Relaxed structures from a DFT study of the aqueous cleavage of the Si-O bond of SiH2(OH)-OSiH3 (a cluster model of hydrogen silsesquioxane) by H3PO4; 3 further explicit waters

They can include metastable forms and fragments. Learned potentials proposed many of the starting structures.

The reactants' complex (15 H, 9 O, 1 P and 2 Si atoms, singlet), relaxed in B3LYP-D4 in a continuum of water:
27
pbc="F F F"
O 0.121 -0.549 1.94
Si 1.056 0.804 1.964
O 1.734 1.078 0.486
Si 2.86 0.464 -0.567
O -1.896 -0.591 0.195
P -1.542 -1.082 -1.173
O -0.883 -2.497 -1.177
O -2.801 -1.232 -2.124
O -0.611 -0.129 -1.973
O -2.499 2.084 0.522
O -0.398 2.271 -1.184
O 0.825 -2.919 0.692
H -0.683 -0.546 1.348
H 0.25 2.001 2.273
H 2.115 0.552 2.962
H 2.681 1.162 -1.858
H 2.653 -0.993 -0.739
H 4.219 0.714 -0.033
H -0.551 0.863 -1.664
H -0.181 -2.674 -0.444
H -3.506 -1.814 -1.79
H -2.274 2.337 1.43
H -2.376 1.106 0.49
H 0.398 2.209 -0.624
H -1.151 2.357 -0.542
H 1.727 -2.862 0.34
H 0.715 -2.114 1.25

The products' complex (15 H, 9 O, 1 P and 2 Si atoms, singlet), relaxed in B3LYP-D4 in a continuum of water:
27
pbc="F F F"
O -1.719 -1.291 -0.633
Si -2.256 0.244 -0.449
O 0.955 -0.504 2.076
Si 0.491 0.901 2.827
O 1.376 2.085 -0.807
P -0.046 2.091 -1.466
O -0.001 1.216 -2.776
O -0.511 3.46 -1.75
O -0.963 1.304 -0.449
O 0.526 -1.311 -2.226
O -0.767 -2.531 1.468
O 2.189 -0.347 -0.31
H -0.304 -1.528 -1.74
H -3.107 0.565 -1.608
H -2.916 0.436 0.852
H 0.764 0.744 4.276
H -0.961 1.133 2.641
H 1.255 2.051 2.29
H 1.76 1.171 -0.605
H 1.721 -0.85 -1.021
H 1.436 -0.456 1.208
H 0.643 -1.986 -2.913
H -1.394 -1.791 0.182
H -1.42 -2.651 2.175
H -0.141 -1.843 1.802
H 0.26 0.249 -2.664
H 3.132 -0.564 -0.381

An intermediate (15 H, 9 O, 1 P and 2 Si atoms, singlet), relaxed in B3LYP-D4 in a continuum of water:
27
pbc="F F F"
O -1.319 -2.346 -1.902
Si -1.183 -0.446 -1.016
O 0.437 -0.538 -1.301
Si 1.829 0.333 -1.239
O -0.249 0.561 2.116
P -1.117 1.467 1.321
O -0.768 2.99 1.419
O -2.591 1.386 1.913
O -1.182 1.129 -0.193
O 1.368 3.906 0.281
O 0.101 -3.734 -0.152
O 0.835 -1.951 1.799
H -0.802 -2.971 -1.308
H -1.737 -1.207 0.112
H -2.012 -0.01 -2.147
H 1.698 1.578 -2.037
H 2.905 -0.508 -1.812
H 2.172 0.691 0.157
H 0.424 -1.057 1.868
H 2.169 3.444 0.579
H -3.254 1.926 1.447
H 1.355 3.782 -0.682
H -0.917 -2.418 -2.784
H -0.379 -4.443 0.302
H 0.347 -3.087 0.559
H 0.082 3.306 0.959
H 1.787 -1.782 1.741

An intermediate (15 H, 9 O, 1 P and 2 Si atoms, singlet), relaxed in B3LYP-D4 in a continuum of water:
27
pbc="F F F"
O -1.381 -1.292 0.768
Si -1.133 0.328 1.259
O 0.435 0.952 1.357
Si 1.638 0.604 2.44
O -1.019 0.668 -0.649
P -0.13 0.529 -1.858
O 0.284 1.91 -2.445
O -0.903 -0.184 -3.01
O 1.206 -0.218 -1.562
O 0.896 -2.43 -0.322
O -2.33 -1.956 -1.785
O 0.982 3.198 -0.309
H -1.603 -1.867 1.518
H -1.223 -0.024 2.741
H -2.244 1.303 1.202
H 1.329 1.154 3.782
H 2.875 1.233 1.922
H 1.824 -0.864 2.546
H 1.136 -1.124 -1.076
H 0.614 2.525 -1.696
H -1.501 -0.93 -2.635
H 0.07 -2.17 0.15
H 1.559 -2.561 0.374
H -2.073 -2.872 -1.973
H -2.054 -1.794 -0.85
H 0.816 2.486 0.349
H 1.93 3.395 -0.237

A reactant or product on its own (5 H, 5 O, 1 P and 1 Si atoms, singlet), relaxed in B3LYP-D4 in a continuum of water:
12
pbc="F F F"
O -2.376 0.559 -0.344
P -0.809 0.712 -0.477
O -0.458 0.694 -2.02
O -0.351 1.888 0.281
O -0.188 -0.653 -0.029
Si 0.991 -1.148 1.058
O 2.434 -0.464 0.695
H -0.733 1.486 -2.516
H 2.616 0.454 0.955
H 0.532 -0.769 2.406
H 1.124 -2.592 0.837
H -2.783 -0.169 -0.848
